Relaxed point defects in ZnPtO3 (R-3)

Each is one defect in a periodic cell, named by the atoms that it adds and removes. Nearby atoms may have rearranged, and its site needn't be the most stable one. Unless it was free, the lattice is the bulk crystal's, which may come from another functional.

O in place of one Pt atom (O49Pt15Zn16, charge -1, atomic moments summing to 2.7 μB), loosely relaxed in r2SCAN:
80
Lattice="-5.2276 -9.0544 0 -10.4551 0 0 -5.2276 -3.0181 -9.1682" pbc="T T T"
Pt -15.714 -9.087 -9.078
Pt -10.468 -9.069 -9.064
Pt -7.848 -4.527 -9.058
Pt -13.106 -4.547 -9.028
O -14.686 -10.513 -8.057
O -12.245 -9.165 -8.09
O -14.963 -7.472 -8.08
O -9.711 -7.458 -8.062
O -6.87 -6.038 -8.114
O -14.886 -4.692 -8.057
O -7.062 -2.909 -8.061
O -9.471 -10.536 -8.044
O -17.455 -9.247 -8.041
O -12.074 -5.988 -8.043
O -9.613 -4.699 -8.045
O -12.323 -2.957 -8.049
Zn -7.849 -7.585 -7.387
Zn -13.113 -7.541 -7.384
Zn -10.458 -3.029 -7.398
Zn -5.23 -3.025 -6.932
Zn -13.02 -10.54 -6.384
Zn -15.702 -6.003 -6.387
Zn -10.443 -6.04 -6.369
Zn -18.297 -10.594 -6.344
O -6.176 -4.421 -5.859
O -11.167 -10.494 -5.817
O -11.453 -7.626 -5.761
O -13.954 -3.165 -5.783
O -16.414 -10.648 -5.716
O -13.933 -8.897 -5.735
O -8.663 -8.909 -5.701
O -16.675 -7.608 -5.715
O -13.826 -6.111 -5.722
O -8.566 -6.117 -5.709
O -11.288 -4.356 -5.741
O -8.833 -3.053 -5.747
Pt -7.803 -4.496 -4.757
Pt -10.442 -9.081 -4.717
Pt -15.668 -9.045 -4.698
Pt -13.065 -4.503 -4.712
Pt -13.047 -7.536 -4.531
Pt -7.825 -7.532 -4.487
Pt -10.426 -3.009 -4.503
O -12.205 -5.962 -3.596
O -7.082 -3.008 -3.626
O -12.061 -8.989 -3.522
O -6.81 -8.987 -3.467
O -14.802 -7.69 -3.49
O -9.613 -7.636 -3.546
O -7.067 -5.905 -3.502
O -9.392 -4.433 -3.464
O -12.184 -3.147 -3.507
O -9.696 -1.412 -3.476
O -4.465 -1.17 -3.368
O -14.379 -4.626 -3.34
O -5.794 -3.181 -3.307
Zn -5.206 -5.992 -2.9
Zn -2.646 -1.534 -2.878
Zn -10.421 -6.003 -2.814
Zn -7.897 -1.351 -2.675
Zn -10.425 -9.08 -1.81
Zn -13.104 -4.537 -1.76
Zn -15.745 -9.05 -1.747
Zn -7.899 -4.577 -1.708
O -11.232 -4.656 -1.151
O -13.864 -9.169 -1.102
O -8.581 -9.136 -1.083
O -11.324 -7.446 -1.117
O -6.104 -7.381 -1.13
O -14.078 -6.133 -1.081
O -8.903 -6.134 -1.146
O -6.003 -4.624 -1.133
O -8.701 -2.877 -1.119
O -3.49 -2.846 -1.123
O -11.498 -1.588 -1.139
O -6.285 -1.559 -1.097
Pt -13.088 -7.579 -0.086
Pt -7.848 -7.553 -0.099
Pt -10.482 -3.037 -0.127
Pt -5.248 -3.02 -0.112

O in place of one Pt atom (O49Pt15Zn16, charge -3, atomic moments summing to 0.9 μB), loosely relaxed in r2SCAN:
80
Lattice="-5.2276 -9.0544 0 -10.4551 0 0 -5.2276 -3.0181 -9.1682" pbc="T T T"
Pt -10.436 -9.052 -9.088
Pt -15.693 -9.016 -9.145
Pt -13.086 -4.521 -9.08
Pt -7.832 -4.47 -9.049
O -14.679 -10.458 -8.134
O -9.41 -10.508 -8.119
O -17.435 -9.184 -8.125
O -12.223 -9.144 -8.127
O -14.958 -7.433 -8.121
O -9.699 -7.446 -8.079
O -12.062 -5.985 -8.081
O -6.85 -5.982 -8.121
O -14.841 -4.712 -8.108
O -9.601 -4.641 -8.071
O -12.285 -2.919 -8.11
O -7.121 -2.838 -8.101
Zn -13.112 -7.546 -7.419
Zn -7.824 -7.549 -7.418
Zn -10.441 -2.955 -7.397
Zn -18.469 -10.696 -6.479
Zn -12.925 -10.659 -6.475
Zn -15.693 -5.928 -6.492
Zn -10.483 -6.071 -6.42
O -16.486 -10.668 -5.792
O -13.927 -8.983 -5.785
O -8.702 -8.942 -5.763
O -11.495 -7.652 -5.769
O -16.668 -7.616 -5.791
O -13.829 -6.193 -5.752
O -8.613 -6.204 -5.81
O -6.284 -4.496 -5.813
O -11.316 -4.408 -5.776
O -13.975 -3.239 -5.759
O -8.878 -3.089 -5.758
O -11.181 -10.538 -5.741
Zn -5.285 -3.15 -4.964
Pt -15.691 -9.089 -4.77
Pt -10.453 -9.034 -4.722
Pt -13.058 -4.606 -4.723
Pt -7.92 -4.587 -4.737
Pt -7.828 -7.578 -4.562
Pt -10.488 -3.034 -4.553
Pt -13.085 -7.618 -4.535
O -12.054 -9.024 -3.487
O -6.81 -8.996 -3.518
O -14.84 -7.76 -3.511
O -9.559 -7.646 -3.522
O -12.285 -6.065 -3.529
O -7.12 -5.996 -3.54
O -9.554 -4.492 -3.536
O -12.225 -3.21 -3.519
O -9.73 -1.441 -3.526
O -4.083 -4.648 -3.446
O -7.193 -3.335 -3.421
O -4.306 -1.13 -3.388
O -4.965 -2.385 -3.223
Zn -5.261 -6.06 -2.895
Zn -7.813 -1.587 -2.935
Zn -10.463 -6.05 -2.821
Zn -2.423 -1.54 -2.731
Zn -13.154 -4.534 -1.87
Zn -7.818 -4.46 -1.856
Zn -15.636 -9.006 -1.758
Zn -10.443 -9.019 -1.723
O -13.794 -9.149 -1.16
O -11.284 -7.369 -1.195
O -6.07 -7.354 -1.181
O -8.854 -6.01 -1.202
O -11.277 -4.611 -1.196
O -11.47 -1.51 -1.153
O -8.576 -9.108 -1.127
O -14.078 -6.115 -1.143
O -5.962 -4.599 -1.142
O -8.712 -2.838 -1.14
O -3.428 -2.847 -1.104
O -6.226 -1.537 -1.127
Pt -7.841 -7.493 -0.162
Pt -10.47 -2.998 -0.164
Pt -13.063 -7.539 -0.15
Pt -5.217 -2.999 -0.134

O in place of one Pt atom (O49Pt15Zn16, charge +1, atomic moments summing to 0.9 μB), loosely relaxed in r2SCAN:
80
Lattice="-5.2276 -9.0544 0 -10.4551 0 0 -5.2276 -3.0181 -9.1682" pbc="T T T"
Pt -15.72 -9.083 -9.056
Pt -10.462 -9.066 -9.045
Pt -13.095 -4.566 -9.05
Pt -7.847 -4.526 -9.043
O -14.959 -7.468 -8.066
O -9.707 -7.447 -8.054
O -12.071 -6.019 -8.062
O -6.854 -6.005 -8.081
O -14.862 -4.714 -8.052
O -12.334 -2.973 -8.057
O -14.692 -10.505 -8.029
O -9.479 -10.526 -8.02
O -17.469 -9.248 -8.026
O -12.215 -9.216 -8.009
O -9.624 -4.697 -8.046
O -7.061 -2.917 -8.019
Zn -13.107 -7.57 -7.375
Zn -7.851 -7.581 -7.384
Zn -10.468 -3.024 -7.399
Zn -5.199 -3.053 -7.101
Zn -13.019 -10.558 -6.364
Zn -15.656 -6.102 -6.397
Zn -10.479 -6.04 -6.402
Zn -18.287 -10.555 -6.342
O -6.251 -4.511 -5.925
O -13.96 -3.163 -5.82
O -16.419 -10.659 -5.7
O -13.909 -8.904 -5.697
O -8.686 -8.9 -5.673
O -16.693 -7.633 -5.7
O -11.452 -7.634 -5.709
O -13.825 -6.111 -5.703
O -8.607 -6.137 -5.695
O -11.316 -4.377 -5.705
O -8.839 -3.081 -5.744
O -11.14 -10.616 -5.636
Pt -7.813 -4.543 -4.771
Pt -15.669 -9.059 -4.683
Pt -10.44 -9.041 -4.658
Pt -13.107 -4.478 -4.707
Pt -13.059 -7.525 -4.491
Pt -7.83 -7.531 -4.469
Pt -10.429 -3.015 -4.498
O -5.702 -2.861 -4.193
O -6.904 -3.076 -3.701
O -12.059 -8.966 -3.469
O -6.817 -8.984 -3.459
O -14.817 -7.685 -3.476
O -9.623 -7.597 -3.514
O -12.288 -5.907 -3.539
O -7.067 -5.911 -3.493
O -9.349 -4.432 -3.48
O -12.194 -3.142 -3.506
O -9.673 -1.429 -3.481
O -4.075 -4.499 -3.382
O -4.424 -1.121 -3.322
Zn -10.465 -5.964 -2.779
Zn -5.196 -5.991 -2.844
Zn -2.594 -1.531 -2.81
Zn -7.874 -1.39 -2.692
Zn -13.135 -4.541 -1.79
Zn -10.446 -9.05 -1.733
Zn -15.731 -9.036 -1.737
Zn -7.87 -4.61 -1.687
O -13.857 -9.177 -1.101
O -8.59 -9.13 -1.063
O -11.345 -7.427 -1.098
O -6.108 -7.381 -1.1
O -14.093 -6.13 -1.084
O -8.897 -6.14 -1.107
O -11.239 -4.657 -1.148
O -5.98 -4.632 -1.148
O -8.7 -2.898 -1.142
O -3.471 -2.836 -1.118
O -11.492 -1.575 -1.126
O -6.283 -1.591 -1.139
Pt -13.103 -7.581 -0.078
Pt -7.85 -7.554 -0.066
Pt -10.483 -3.038 -0.127
Pt -5.236 -3.027 -0.122

Zn in place of one O atom (O47Pt16Zn17, charge +2), loosely relaxed in r2SCAN:
80
Lattice="-5.2276 -9.0544 0 -10.4551 0 0 -5.2276 -3.0181 -9.1682" pbc="T T T"
Pt -15.725 -9.084 -9.057
Pt -13.05 -4.558 -9.086
Pt -7.812 -4.535 -9.037
O -14.736 -10.584 -8.077
O -9.62 -10.529 -8.052
O -12.205 -9.162 -8.057
O -14.939 -7.501 -8.074
O -9.672 -7.473 -8.108
O -12.012 -5.986 -8.074
O -14.767 -4.804 -8.062
O -17.493 -9.226 -8.018
O -6.787 -5.986 -8.046
O -9.577 -4.727 -8.033
O -12.381 -2.938 -8.047
O -7.086 -2.884 -8.001
Zn -7.825 -7.52 -7.366
Zn -13.115 -7.441 -7.367
Zn -5.211 -3.27 -7.448
Zn -10.55 -3.145 -7.418
Zn -11.053 -9.974 -6.663
Zn -13.572 -10.565 -6.436
Zn -10.416 -6.053 -6.353
Zn -18.19 -10.518 -6.333
Zn -15.698 -6.033 -6.313
O -6.052 -4.285 -5.777
O -14.042 -3.011 -5.779
O -16.364 -10.652 -5.684
O -13.914 -8.855 -5.703
O -16.699 -7.594 -5.668
O -11.408 -7.623 -5.656
O -13.795 -6.14 -5.731
O -8.554 -6.138 -5.678
O -11.281 -4.379 -5.707
O -8.878 -3.144 -5.714
O -8.665 -8.925 -5.604
Pt -15.67 -9.034 -4.659
Pt -13.073 -4.494 -4.745
Pt -7.795 -4.499 -4.708
Pt -10.417 -9.092 -4.572
Pt -5.212 -2.837 -4.576
Pt -13.039 -7.527 -4.458
Pt -10.436 -3.03 -4.46
Pt -7.823 -7.526 -4.422
O -4.266 -4.413 -3.619
O -6.96 -3.061 -3.573
O -14.808 -7.663 -3.463
O -12.334 -5.901 -3.482
O -7.066 -5.895 -3.459
O -9.387 -4.468 -3.466
O -12.215 -3.176 -3.479
O -9.694 -1.415 -3.463
O -12.05 -8.969 -3.403
O -6.796 -8.985 -3.421
O -9.571 -7.644 -3.367
O -4.431 -1.423 -3.399
Zn -5.192 -5.98 -2.894
Zn -10.464 -5.983 -2.821
Zn -7.846 -1.496 -2.771
Zn -2.551 -1.521 -2.759
Zn -15.703 -9.031 -1.785
Zn -7.842 -4.582 -1.814
Zn -13.05 -4.533 -1.811
Zn -10.462 -9.013 -1.708
O -6.14 -7.373 -1.157
O -14.089 -6.106 -1.173
O -5.938 -4.575 -1.217
O -13.847 -9.164 -1.104
O -8.585 -9.148 -1.085
O -11.4 -7.408 -1.073
O -8.89 -6.126 -1.107
O -11.203 -4.66 -1.137
O -8.66 -2.91 -1.143
O -3.418 -2.858 -1.122
O -11.445 -1.568 -1.101
O -6.212 -1.553 -1.12
Pt -13.129 -7.56 -0.087
Pt -7.859 -7.557 -0.111
Pt -10.434 -3.066 -0.132
Pt -5.195 -3.016 -0.137
Pt -5.239 -6 -0.012

Zn in place of one O atom (O47Pt16Zn17, charge +1, atomic moments summing to 1 μB), loosely relaxed in r2SCAN:
80
Lattice="-5.2276 -9.0544 0 -10.4551 0 0 -5.2276 -3.0181 -9.1682" pbc="T T T"
Pt -10.463 -9.036 -9.146
Pt -13.042 -4.569 -9.115
Pt -15.727 -9.094 -9.042
Pt -7.804 -4.547 -9.044
O -14.729 -10.583 -8.051
O -14.929 -7.508 -8.058
O -9.68 -7.464 -8.107
O -12.017 -5.993 -8.103
O -6.793 -6.017 -8.058
O -14.75 -4.829 -8.081
O -12.372 -2.966 -8.064
O -9.602 -10.544 -8.025
O -17.497 -9.243 -8.013
O -12.195 -9.2 -8.012
O -9.576 -4.727 -8.048
O -7.057 -2.914 -8.001
Zn -13.08 -7.456 -7.35
Zn -5.187 -3.316 -7.435
Zn -10.548 -3.139 -7.432
Zn -7.844 -7.543 -7.342
Zn -11.091 -10.126 -6.612
Zn -13.594 -10.534 -6.394
Zn -10.407 -6.007 -6.375
Zn -18.223 -10.511 -6.319
Zn -15.694 -6.078 -6.337
O -6.057 -4.362 -5.765
O -14.032 -3.033 -5.784
O -16.378 -10.632 -5.69
O -13.943 -8.818 -5.698
O -16.717 -7.601 -5.669
O -11.463 -7.524 -5.69
O -13.814 -6.102 -5.716
O -8.565 -6.138 -5.66
O -11.278 -4.337 -5.747
O -8.869 -3.146 -5.73
O -8.663 -8.86 -5.643
Pt -10.45 -8.996 -4.663
Pt -13.056 -4.478 -4.726
Pt -7.804 -4.505 -4.703
Pt -15.688 -9.023 -4.649
Pt -5.249 -2.846 -4.647
Pt -13.061 -7.489 -4.456
Pt -10.433 -3.011 -4.476
Pt -7.827 -7.516 -4.398
O -6.972 -3.053 -3.599
O -12.3 -5.894 -3.485
O -9.399 -4.445 -3.468
O -4.12 -4.434 -3.451
O -12.193 -3.141 -3.49
O -9.685 -1.403 -3.465
O -4.472 -1.372 -3.502
O -6.811 -8.992 -3.407
O -12.056 -8.935 -3.44
O -14.827 -7.661 -3.445
O -7.066 -5.883 -3.43
O -9.522 -7.608 -3.272
Zn -5.176 -5.951 -2.894
Zn -10.45 -5.969 -2.799
Zn -7.816 -1.477 -2.803
Zn -2.628 -1.52 -2.8
Zn -15.707 -9.052 -1.785
Zn -10.438 -9.004 -1.807
Zn -7.837 -4.587 -1.808
Zn -13.103 -4.539 -1.849
O -5.938 -4.596 -1.197
O -8.666 -2.924 -1.158
O -6.201 -1.546 -1.15
O -13.844 -9.169 -1.118
O -8.577 -9.157 -1.076
O -11.39 -7.426 -1.06
O -6.131 -7.397 -1.123
O -14.087 -6.125 -1.136
O -8.869 -6.114 -1.053
O -11.23 -4.68 -1.13
O -3.42 -2.839 -1.139
O -11.437 -1.591 -1.102
Pt -5.192 -3.016 -0.153
Pt -13.124 -7.577 -0.08
Pt -7.848 -7.571 -0.084
Pt -10.434 -3.089 -0.139

Pt in place of one O atom (O47Pt17Zn16, charge +2, atomic moments summing to 1.9 μB), loosely relaxed in r2SCAN:
80
Lattice="-5.2276 -9.0544 0 -10.4551 0 0 -5.2276 -3.0181 -9.1682" pbc="T T T"
Pt -15.643 -9.101 -9.052
Pt -10.372 -9.054 -9.11
Pt -12.988 -4.57 -9.147
Pt -7.742 -4.565 -9.043
O -9.36 -10.502 -8.093
O -17.424 -9.246 -8.067
O -14.875 -7.51 -8.053
O -9.639 -7.457 -8.104
O -11.983 -5.996 -8.117
O -14.694 -4.817 -8.096
O -9.535 -4.742 -8.059
O -12.31 -2.964 -8.119
O -6.908 -2.963 -8.059
O -14.669 -10.592 -8.046
O -12.092 -9.225 -8.008
O -6.737 -6.035 -8.042
Zn -4.949 -3.173 -7.563
Zn -10.506 -3.153 -7.478
Zn -7.81 -7.577 -7.359
Zn -13.015 -7.504 -7.377
Zn -18.305 -10.496 -6.357
Zn -15.73 -6.06 -6.382
Zn -10.436 -5.963 -6.399
Pt -11.428 -10.457 -6.349
Zn -13.827 -10.48 -6.237
O -14.108 -3.046 -5.759
O -16.449 -10.602 -5.67
O -8.709 -8.815 -5.687
O -14.07 -8.699 -5.704
O -16.769 -7.574 -5.658
O -11.535 -7.457 -5.705
O -13.877 -6.043 -5.703
O -11.352 -4.321 -5.738
O -8.964 -3.198 -5.727
O -8.618 -6.122 -5.643
O -6.132 -4.425 -5.643
Pt -10.507 -8.91 -4.725
Pt -13.101 -4.46 -4.704
Pt -7.884 -4.527 -4.661
Pt -15.763 -8.988 -4.631
Pt -5.305 -2.963 -4.571
Pt -13.133 -7.437 -4.467
Pt -10.511 -3.008 -4.469
Pt -7.88 -7.512 -4.401
O -4.551 -1.35 -3.601
O -12.108 -8.896 -3.517
O -12.336 -5.871 -3.477
O -9.499 -4.455 -3.466
O -12.249 -3.125 -3.458
O -7.015 -3.101 -3.547
O -9.717 -1.387 -3.483
O -6.884 -8.983 -3.396
O -14.879 -7.622 -3.444
O -7.127 -5.891 -3.392
O -4.15 -4.393 -3.411
O -9.569 -7.667 -3.308
Zn -10.486 -6.019 -2.777
Zn -5.217 -5.919 -2.837
Zn -2.715 -1.503 -2.825
Zn -7.83 -1.447 -2.84
Zn -15.675 -9.077 -1.773
Zn -10.367 -9.037 -1.811
Zn -7.817 -4.597 -1.757
Zn -13.034 -4.516 -1.824
O -13.775 -9.177 -1.172
O -14.018 -6.1 -1.154
O -5.916 -4.633 -1.16
O -8.638 -2.922 -1.172
O -6.15 -1.567 -1.181
O -8.514 -9.175 -1.062
O -11.257 -7.401 -1.149
O -6.05 -7.412 -1.094
O -11.16 -4.679 -1.117
O -3.392 -2.828 -1.149
O -11.382 -1.617 -1.096
O -8.781 -6.143 -1.031
Pt -13.016 -7.565 -0.161
Pt -5.149 -3.029 -0.16
Pt -7.763 -7.591 -0.056
Pt -10.381 -3.093 -0.132

Pt in place of one O atom (O47Pt17Zn16, charge -2), loosely relaxed in r2SCAN:
80
Lattice="-5.2276 -9.0544 0 -10.4551 0 0 -5.2276 -3.0181 -9.1682" pbc="T T T"
Pt -15.664 -9.075 -9.064
Pt -10.381 -9.068 -9.093
Pt -13.01 -4.568 -9.123
Pt -7.769 -4.622 -9.067
O -6.996 -2.966 -8.156
O -14.693 -10.582 -8.102
O -9.37 -10.56 -8.102
O -17.442 -9.254 -8.058
O -9.647 -7.47 -8.066
O -12.007 -5.979 -8.078
O -14.728 -4.795 -8.074
O -12.291 -2.967 -8.096
O -14.865 -7.5 -8.041
O -6.729 -6.053 -8.001
O -9.538 -4.746 -8.042
O -12.03 -9.175 -7.915
Zn -5.114 -3.198 -7.53
Zn -10.483 -3.139 -7.469
Zn -7.812 -7.58 -7.336
Zn -12.997 -7.512 -7.345
Zn -18.338 -10.519 -6.381
Zn -15.706 -6.052 -6.369
Zn -10.421 -5.949 -6.375
Zn -13.768 -10.48 -6.346
Pt -11.406 -10.403 -6.338
O -11.344 -4.304 -5.753
O -14.088 -3.061 -5.75
O -16.472 -10.588 -5.695
O -8.687 -8.829 -5.668
O -14.046 -8.721 -5.703
O -16.739 -7.58 -5.683
O -11.498 -7.419 -5.664
O -13.849 -6.057 -5.702
O -8.594 -6.117 -5.66
O -6.097 -4.428 -5.682
O -8.968 -3.162 -5.745
Pt -10.481 -8.895 -4.678
Pt -13.095 -4.468 -4.693
Pt -7.859 -4.498 -4.686
Pt -15.748 -8.994 -4.644
Pt -5.292 -2.933 -4.587
Pt -13.106 -7.443 -4.451
Pt -10.51 -2.988 -4.482
Pt -7.847 -7.502 -4.398
O -4.544 -1.35 -3.568
O -12.282 -5.881 -3.474
O -9.482 -4.425 -3.48
O -12.256 -3.101 -3.466
O -7.016 -3.088 -3.518
O -9.718 -1.38 -3.476
O -6.862 -8.989 -3.395
O -12.086 -8.88 -3.442
O -14.86 -7.648 -3.439
O -7.091 -5.868 -3.413
O -4.123 -4.476 -3.379
O -9.498 -7.614 -3.254
Zn -7.828 -1.436 -2.857
Zn -10.424 -5.993 -2.756
Zn -5.209 -5.963 -2.815
Zn -2.728 -1.5 -2.788
Zn -13.069 -4.575 -1.85
Zn -15.706 -9.072 -1.762
Zn -10.383 -9.043 -1.832
Zn -7.799 -4.534 -1.819
O -8.553 -9.342 -1.167
O -13.797 -9.186 -1.167
O -11.261 -7.405 -1.151
O -14.026 -6.153 -1.162
O -8.661 -2.905 -1.166
O -6.169 -1.57 -1.151
O -6.044 -7.37 -1.15
O -8.834 -6.027 -1.089
O -11.202 -4.65 -1.122
O -5.937 -4.631 -1.138
O -3.437 -2.951 -1.14
O -11.4 -1.639 -1.114
Pt -13.019 -7.584 -0.154
Pt -7.811 -7.542 -0.172
Pt -10.394 -3.088 -0.118
Pt -5.172 -3.042 -0.131

Pt in place of one O atom (O47Pt17Zn16, charge -4), loosely relaxed in r2SCAN:
80
Lattice="-5.2276 -9.0544 0 -10.4551 0 0 -5.2276 -3.0181 -9.1682" pbc="T T T"
Pt -15.679 -9.044 -9.09
Pt -13.034 -4.552 -9.124
Pt -7.791 -4.633 -9.116
Pt -10.412 -9.018 -9.016
O -7.048 -2.959 -8.274
O -14.74 -10.584 -8.157
O -9.373 -10.583 -8.064
O -17.442 -9.239 -8.071
O -12.036 -5.946 -8.059
O -14.743 -4.765 -8.059
O -12.278 -2.98 -8.106
O -14.883 -7.481 -8.032
O -9.632 -7.421 -7.998
O -6.719 -6.008 -7.996
O -9.546 -4.737 -8.047
O -11.821 -8.893 -7.608
Zn -5.223 -3.195 -7.587
Zn -10.479 -3.122 -7.466
Zn -7.782 -7.565 -7.344
Zn -13.037 -7.459 -7.267
Zn -13.681 -10.452 -6.525
Zn -18.392 -10.541 -6.402
Zn -15.679 -6.063 -6.387
Zn -10.396 -5.972 -6.404
Pt -11.345 -10.381 -6.307
O -6.111 -4.444 -5.755
O -11.333 -4.33 -5.768
O -8.952 -3.118 -5.785
O -16.507 -10.608 -5.731
O -14.014 -8.759 -5.677
O -16.716 -7.596 -5.728
O -13.828 -6.098 -5.685
O -8.563 -6.12 -5.688
O -14.073 -3.111 -5.746
O -8.688 -8.842 -5.628
O -11.4 -7.338 -5.454
Pt -15.75 -9.026 -4.675
Pt -13.067 -4.503 -4.682
Pt -7.854 -4.494 -4.727
Pt -10.472 -8.895 -4.577
Pt -5.288 -2.984 -4.621
Pt -10.501 -2.984 -4.526
Pt -13.09 -7.458 -4.385
Pt -7.81 -7.496 -4.409
O -7.03 -3.086 -3.556
O -4.563 -1.44 -3.592
O -9.476 -4.415 -3.514
O -12.23 -3.119 -3.487
O -9.728 -1.4 -3.501
O -6.859 -8.998 -3.404
O -14.897 -7.701 -3.436
O -12.26 -5.884 -3.395
O -7.06 -5.839 -3.44
O -4.114 -4.53 -3.373
O -12.087 -8.888 -3.345
O -9.442 -7.624 -3.242
Zn -2.73 -1.554 -2.866
Zn -10.379 -5.997 -2.762
Zn -7.86 -1.449 -2.844
Zn -5.213 -6.002 -2.733
Zn -15.764 -9.011 -1.766
Zn -10.398 -9.034 -1.768
Zn -13.092 -4.658 -1.845
Zn -7.784 -4.495 -1.846
O -3.412 -0.553 -1.348
O -13.846 -9.181 -1.166
O -11.244 -7.362 -1.191
O -14.084 -6.206 -1.161
O -5.959 -4.576 -1.154
O -8.673 -2.873 -1.184
O -6.206 -1.59 -1.157
O -6.063 -7.294 -1.129
O -8.839 -5.972 -1.112
O -11.215 -4.614 -1.133
O -11.396 -1.623 -1.145
O -3.425 -3.089 -1.033
Pt -13.031 -7.595 -0.16
Pt -7.832 -7.488 -0.203
Pt -10.401 -3.059 -0.121
Pt -5.19 -3.049 -0.103

Pt in place of one O atom (O47Pt17Zn16, charge +1, atomic moments summing to 0.9 μB), loosely relaxed in r2SCAN:
80
Lattice="-5.2276 -9.0544 0 -10.4551 0 0 -5.2276 -3.0181 -9.1682" pbc="T T T"
Pt -15.643 -9.1 -9.05
Pt -10.376 -9.056 -9.107
Pt -12.993 -4.572 -9.148
Pt -7.746 -4.566 -9.047
O -9.361 -10.503 -8.093
O -17.425 -9.245 -8.065
O -9.642 -7.456 -8.098
O -11.988 -5.998 -8.115
O -14.702 -4.809 -8.095
O -9.539 -4.739 -8.061
O -12.311 -2.966 -8.116
O -6.912 -2.967 -8.061
O -14.672 -10.594 -8.043
O -12.093 -9.227 -8.002
O -14.873 -7.507 -8.05
O -6.742 -6.038 -8.046
Zn -4.96 -3.165 -7.567
Zn -10.509 -3.153 -7.474
Zn -7.813 -7.576 -7.36
Zn -13.015 -7.507 -7.371
Zn -18.309 -10.5 -6.356
Zn -15.721 -6.06 -6.392
Zn -10.435 -5.965 -6.401
Pt -11.439 -10.459 -6.323
Zn -13.831 -10.482 -6.235
O -14.103 -3.049 -5.768
O -16.449 -10.6 -5.673
O -8.699 -8.814 -5.691
O -14.066 -8.702 -5.705
O -16.763 -7.571 -5.661
O -11.535 -7.451 -5.704
O -8.618 -6.126 -5.651
O -13.873 -6.041 -5.706
O -11.349 -4.324 -5.738
O -8.965 -3.201 -5.73
O -6.126 -4.438 -5.646
Pt -10.502 -8.902 -4.729
Pt -13.101 -4.459 -4.702
Pt -7.88 -4.528 -4.664
Pt -15.761 -8.985 -4.629
Pt -5.302 -2.975 -4.58
Pt -13.131 -7.434 -4.465
Pt -10.508 -3.008 -4.469
Pt -7.874 -7.512 -4.402
O -4.547 -1.353 -3.61
O -12.095 -8.884 -3.492
O -12.33 -5.869 -3.473
O -9.496 -4.459 -3.468
O -12.248 -3.12 -3.457
O -7.018 -3.106 -3.539
O -9.714 -1.385 -3.48
O -6.882 -8.985 -3.391
O -14.878 -7.618 -3.441
O -7.123 -5.89 -3.39
O -4.147 -4.395 -3.404
O -9.562 -7.666 -3.304
Zn -7.818 -1.44 -2.856
Zn -10.483 -6.02 -2.777
Zn -5.215 -5.918 -2.832
Zn -2.72 -1.502 -2.827
Zn -15.676 -9.079 -1.773
Zn -10.376 -9.037 -1.825
Zn -7.816 -4.591 -1.769
Zn -13.032 -4.518 -1.823
O -13.778 -9.176 -1.174
O -14.019 -6.098 -1.15
O -5.919 -4.635 -1.162
O -8.64 -2.923 -1.173
O -6.153 -1.565 -1.182
O -8.522 -9.175 -1.065
O -11.255 -7.403 -1.142
O -6.051 -7.417 -1.094
O -11.161 -4.682 -1.12
O -3.397 -2.835 -1.15
O -11.387 -1.616 -1.1
O -8.78 -6.134 -1.028
Pt -13.017 -7.564 -0.16
Pt -5.155 -3.03 -0.16
Pt -7.766 -7.59 -0.055
Pt -10.382 -3.092 -0.135

Pt in place of one O atom (O47Pt17Zn16, charge -1, atomic moments summing to 1 μB), loosely relaxed in r2SCAN:
80
Lattice="-5.2276 -9.0544 0 -10.4551 0 0 -5.2276 -3.0181 -9.1682" pbc="T T T"
Pt -15.663 -9.082 -9.071
Pt -10.37 -9.049 -9.074
Pt -13.013 -4.567 -9.129
Pt -7.765 -4.599 -9.064
O -6.969 -2.955 -8.152
O -14.711 -10.596 -8.104
O -9.366 -10.544 -8.097
O -17.436 -9.252 -8.064
O -14.869 -7.505 -8.053
O -9.635 -7.451 -8.051
O -12.005 -5.966 -8.079
O -14.719 -4.797 -8.072
O -12.312 -2.971 -8.1
O -6.723 -6.03 -8.013
O -9.538 -4.733 -8.049
O -11.982 -9.1 -7.865
Zn -5.08 -3.192 -7.534
Zn -10.506 -3.142 -7.465
Zn -7.795 -7.569 -7.352
Zn -13.005 -7.495 -7.347
Zn -18.327 -10.522 -6.376
Zn -13.799 -10.467 -6.362
Zn -15.706 -6.047 -6.362
Zn -10.426 -5.952 -6.377
Pt -11.437 -10.433 -6.333
O -11.343 -4.303 -5.754
O -16.462 -10.596 -5.696
O -8.688 -8.829 -5.673
O -14.046 -8.717 -5.701
O -16.743 -7.579 -5.683
O -13.852 -6.06 -5.695
O -8.597 -6.119 -5.667
O -6.114 -4.422 -5.69
O -8.966 -3.158 -5.741
O -14.098 -3.06 -5.747
O -11.493 -7.419 -5.643
Pt -10.479 -8.91 -4.69
Pt -13.091 -4.469 -4.694
Pt -7.871 -4.505 -4.687
Pt -15.747 -8.996 -4.646
Pt -5.298 -2.945 -4.583
Pt -10.512 -2.989 -4.484
Pt -7.852 -7.505 -4.413
Pt -13.109 -7.448 -4.449
O -4.551 -1.361 -3.579
O -12.078 -8.891 -3.455
O -12.293 -5.879 -3.472
O -9.493 -4.433 -3.487
O -12.253 -3.106 -3.463
O -7.024 -3.106 -3.515
O -9.721 -1.383 -3.476
O -6.864 -8.984 -3.41
O -14.87 -7.655 -3.439
O -7.106 -5.873 -3.421
O -4.128 -4.47 -3.379
O -9.528 -7.647 -3.296
Zn -7.834 -1.445 -2.86
Zn -10.436 -6.005 -2.767
Zn -5.215 -5.966 -2.807
Zn -2.727 -1.499 -2.805
Zn -15.703 -9.056 -1.761
Zn -10.399 -9.06 -1.815
Zn -13.058 -4.565 -1.849
Zn -7.791 -4.545 -1.806
O -8.571 -9.391 -1.211
O -13.797 -9.183 -1.169
O -11.263 -7.405 -1.152
O -14.024 -6.142 -1.156
O -8.651 -2.907 -1.168
O -6.178 -1.587 -1.154
O -6.03 -7.35 -1.134
O -8.827 -6.059 -1.095
O -11.186 -4.652 -1.124
O -5.926 -4.628 -1.121
O -3.406 -2.943 -1.089
O -11.392 -1.624 -1.104
Pt -13.022 -7.58 -0.155
Pt -7.798 -7.554 -0.153
Pt -10.386 -3.083 -0.119
Pt -5.166 -3.04 -0.119
